Relaxed crystal structures

ZrTiCH (P3m1), relaxed in r2SCAN:
{"group": "P3m1", "cell": {"a": 3.237, "c": 5.219}, "sites": [["Zr", "1a", 0, 0, 0], ["Ti", "1b", "1/3", "2/3", 0.4623], ["C", "1c", "2/3", "1/3", 0.2597], ["H", "1b", "1/3", "2/3", 0.8243]]}

CH2 (Pnma), relaxed in r2SCAN:
{"group": "Pnma", "cell": {"a": 7.23, "b": 2.547, "c": 4.999}, "sites": [["C", "4c", 0.0412, 0.25, 0.0586], ["H", "4c", 0.1913, 0.25, 0.0268], ["H", "4c", 0.0208, 0.25, 0.2761]]}

Ti2H5 (R-3m), relaxed in r2SCAN:
{"group": "R-3m", "cell": {"a": 3.131, "c": 15.407}, "sites": [["Ti", "6c", 0, 0, 0.2509], ["H", "3a", 0, 0, 0], ["H", "6c", 0, 0, 0.1289], ["H", "6c", 0, 0, 0.3831]]}

C9H (C2/m), relaxed in r2SCAN:
{"group": "C2/m", "cell": {"a": 11.09, "b": 2.478, "c": 23.687, "beta": 91.24}, "sites": [["C", "4i", 0.0543, 0, 0.0214], ["C", "4i", 0.6329, 0, 0.0129], ["C", "4i", 0.739, 0, 0.0566], ["C", "4i", 0.3173, 0, 0.0477], ["C", "4i", 0.426, 0, 0.0888], ["C", "4i", 0.0031, 0, 0.0814], ["C", "4i", 0.1096, 0, 0.1256], ["C", "4i", 0.6859, 0, 0.1161], ["C", "4i", 0.0623, 0, 0.1848], ["C", "4i", 0.537, 0, 0.2114], ["C", "4i", 0.4753, 0, 0.2639], ["C", "4i", 0.9404, 0, 0.2884], ["C", "4i", 0.8626, 0, 0.3354], ["C", "4i", 0.3211, 0, 0.3575], ["C", "4i", 0.2329, 0, 0.4001], ["C", "4i", 0.6875, 0, 0.4205], ["C", "4i", 0.5942, 0, 0.4607], ["C", "4i", 0.0473, 0, 0.4803], ["H", "4i", 0.7581, 0, 0.1483], ["H", "4i", 0.3935, 0, 0.1318]]}

C2H (P-3m1), relaxed in r2SCAN:
{"group": "P-3m1", "cell": {"a": 2.521, "c": 7.074}, "sites": [["C", "2c", 0, 0, 0.1098], ["C", "2d", "1/3", "2/3", 0.1786], ["H", "2d", "1/3", "2/3", 0.3344]]}

C2H (P-3m1), relaxed in LDA:
{"group": "P-3m1", "cell": {"a": 2.499, "c": 6.687}, "sites": [["C", "2c", 0, 0, 0.1155], ["C", "2d", "1/3", "2/3", 0.1871], ["H", "2d", "1/3", "2/3", 0.354]]}

ZrTi3C4 (Pm-3m), relaxed in r2SCAN:
{"group": "Pm-3m", "cell": {"a": 4.441}, "sites": [["Zr", "1a", 0, 0, 0], ["Ti", "3c", 0, 0.5, 0.5], ["C", "1b", 0.5, 0.5, 0.5], ["C", "3d", 0.5, 0, 0]]}

C3H (P63/mcm), relaxed in r2SCAN:
{"group": "P6_3/mcm", "cell": {"a": 8.747, "c": 4.203}, "sites": [["C", "12k", 0.3398, 0, 0.5664], ["C", "24l", 0.5007, 0.1673, 0.4372], ["H", "12k", 0.2215, 0, 0.4867]]}
